Relaxed crystal structures

MnFe3Al4 (P4/mmm), no spin, relaxed in r2SCAN:
{"group": "P4/mmm", "cell": {"a": 2.838, "c": 11.526}, "sites": [["Mn", "1a", 0, 0, 0], ["Fe", "1b", 0, 0, 0.5], ["Fe", "2g", 0, 0, 0.2526], ["Al", "2h", 0.5, 0.5, 0.1323], ["Al", "2h", 0.5, 0.5, 0.3765]]}
